Relaxed structures: Fm-3m Pt(100) on I4/mmm Pt2Si(101)

9 cells of Pt(100) on 5 of Pt2Si(101), with [001] along [010]; the film is strained by +0.8% and +0.1% in the plane and −0.6% along its normal. The learned potential PET-MAD placed the film on the substrate, for up to three pairs of terminations. DFT then relaxed up to 6 Å on each side of the interface, with the rest of the substrate held and the rest of the film rigid, and the same atoms of each slab alone.

The interface (Pt94Si20), relaxed in r2SCAN+rVV10:
114
Lattice="3.9379 0 0 -1.9689 17.8469 0 0 0 35.84" pbc="T T F"
Pt 1.966 1.586 6.515
Pt -0.003 5.156 6.515
Pt 1.966 8.725 6.515
Pt -0.003 12.294 6.515
Pt 1.966 15.864 6.515
Si -0.002 0.376 6.995
Si 1.967 3.946 6.995
Si -0.002 7.515 6.995
Si 1.968 11.084 6.995
Si -0.001 14.654 6.995
Pt -0.002 2.788 7.955
Pt 1.967 6.358 7.955
Pt -0.002 9.927 7.955
Pt 1.967 13.497 7.955
Pt -0.002 17.066 7.955
Pt -0.001 0.418 9.531
Pt 1.968 3.987 9.531
Pt -0.001 7.556 9.531
Pt 1.968 11.126 9.531
Pt -0.001 14.695 9.531
Si -0.001 2.768 10.363
Si 1.968 6.337 10.363
Si -0.001 9.907 10.363
Si 1.968 13.476 10.363
Si -0.001 17.045 10.363
Pt 1.969 1.553 11.168
Pt 0 5.122 11.168
Pt 1.969 8.691 11.168
Pt 0 12.261 11.168
Pt 1.969 15.83 11.168
Pt 0 2.639 12.811
Pt 1.969 6.208 12.811
Pt 0 9.778 12.811
Pt 1.969 13.347 12.811
Pt 0 16.916 12.811
Si 1.97 8.561 13.591
Si 0.001 12.141 13.605
Si 1.97 15.723 13.595
Si 1.969 1.436 13.654
Si 0.001 4.962 13.653
Pt 0.001 0.205 14.385
Pt 0.002 7.376 14.42
Pt 1.971 10.942 14.43
Pt 0.002 14.513 14.411
Pt 1.972 3.748 14.551
Pt 1.969 1.137 16.029
Pt 0.006 5.102 16.049
Pt 1.974 8.605 15.987
Pt 0.005 12.146 16.015
Pt 1.975 15.775 15.989
Si 0.008 14.521 16.855
Si 0.009 7.447 16.964
Si 1.975 10.982 16.971
Pt -0.001 2.6 17.139
Si 1.969 3.94 17.276
Si 0.006 0.235 17.407
Pt 1.977 13.387 17.516
Pt 1.979 6.338 17.62
Pt 0.005 9.746 17.595
Pt 0.008 16.738 17.675
Pt 0.018 14.513 19.302
Pt 0.015 6.821 19.446
Pt 1.991 0.986 19.522
Pt 1.986 8.859 19.456
Pt 1.983 16.829 19.532
Pt 1.991 4.639 19.592
Pt 0.025 2.842 19.723
Pt 0.024 10.814 19.909
Pt 1.993 12.549 19.897
Pt 1.992 6.78 21.451
Pt 1.991 14.8 21.453
Pt 0.021 16.69 21.453
Pt 0.024 0.814 21.592
Pt 1.994 2.826 21.637
Pt 0.025 4.858 21.584
Pt 0.025 8.666 21.557
Pt 0.024 12.842 21.706
Pt 1.994 10.644 21.754
Pt 1.994 0.808 23.53
Pt 0.026 2.813 23.539
Pt 1.995 4.823 23.532
Pt 0.027 6.769 23.517
Pt 0.025 14.795 23.529
Pt 1.992 16.702 23.497
Pt 1.995 8.687 23.559
Pt 0.026 10.727 23.575
Pt 1.995 12.777 23.551
Pt 0.026 0.83 25.472
Pt 1.995 2.813 25.472
Pt 0.026 4.796 25.472
Pt 1.995 6.779 25.472
Pt 0.026 8.762 25.472
Pt 1.995 10.745 25.472
Pt 0.026 12.728 25.472
Pt 1.995 14.711 25.472
Pt 0.026 16.694 25.472
Pt 1.996 0.829 27.42
Pt 0.027 2.812 27.42
Pt 1.996 4.795 27.42
Pt 0.027 6.778 27.42
Pt 1.996 8.761 27.42
Pt 0.027 10.744 27.42
Pt 1.996 12.727 27.42
Pt 0.027 14.71 27.42
Pt 1.996 16.693 27.42
Pt 0.027 0.83 29.319
Pt 1.996 2.813 29.319
Pt 0.027 4.796 29.319
Pt 1.996 6.779 29.319
Pt 0.027 8.762 29.319
Pt 1.996 10.745 29.319
Pt 0.027 12.728 29.319
Pt 1.996 14.711 29.319
Pt 0.027 16.694 29.319

The strained slab of Fm-3m Pt(100) alone (Pt54), relaxed in r2SCAN+rVV10:
54
Lattice="3.9379 0 0 -1.9689 17.8469 0 0 0 23.04" pbc="T T F"
Pt 2.022 0.858 6.725
Pt 0.054 2.841 6.725
Pt 2.022 4.824 6.725
Pt 0.053 6.807 6.725
Pt 2.022 8.79 6.725
Pt 0.054 10.773 6.725
Pt 2.023 12.756 6.725
Pt 0.053 14.739 6.725
Pt 2.022 16.722 6.725
Pt 0.053 0.858 8.619
Pt 2.022 2.841 8.619
Pt 0.053 4.824 8.619
Pt 2.022 6.807 8.619
Pt 0.053 8.79 8.619
Pt 2.022 10.773 8.619
Pt 0.053 12.756 8.618
Pt 2.022 14.739 8.618
Pt 0.053 16.722 8.619
Pt 2.022 0.858 10.55
Pt 0.053 2.841 10.549
Pt 2.022 4.824 10.549
Pt 0.053 6.807 10.549
Pt 2.022 8.79 10.55
Pt 0.053 10.773 10.549
Pt 2.022 12.756 10.549
Pt 0.053 14.739 10.549
Pt 2.022 16.722 10.549
Pt 0.053 0.858 12.491
Pt 2.022 2.841 12.491
Pt 0.053 4.824 12.491
Pt 2.022 6.807 12.491
Pt 0.053 8.79 12.491
Pt 2.022 10.773 12.491
Pt 0.053 12.756 12.491
Pt 2.022 14.739 12.491
Pt 0.053 16.722 12.491
Pt 2.023 0.857 14.439
Pt 0.054 2.84 14.439
Pt 2.023 4.823 14.439
Pt 0.054 6.806 14.439
Pt 2.023 8.789 14.439
Pt 0.054 10.772 14.439
Pt 2.023 12.755 14.439
Pt 0.054 14.738 14.439
Pt 2.023 16.721 14.439
Pt 0.054 0.857 16.338
Pt 2.022 2.84 16.338
Pt 0.054 4.823 16.338
Pt 2.023 6.806 16.338
Pt 0.054 8.789 16.338
Pt 2.022 10.772 16.338
Pt 0.053 12.755 16.338
Pt 2.023 14.738 16.338
Pt 0.054 16.721 16.338
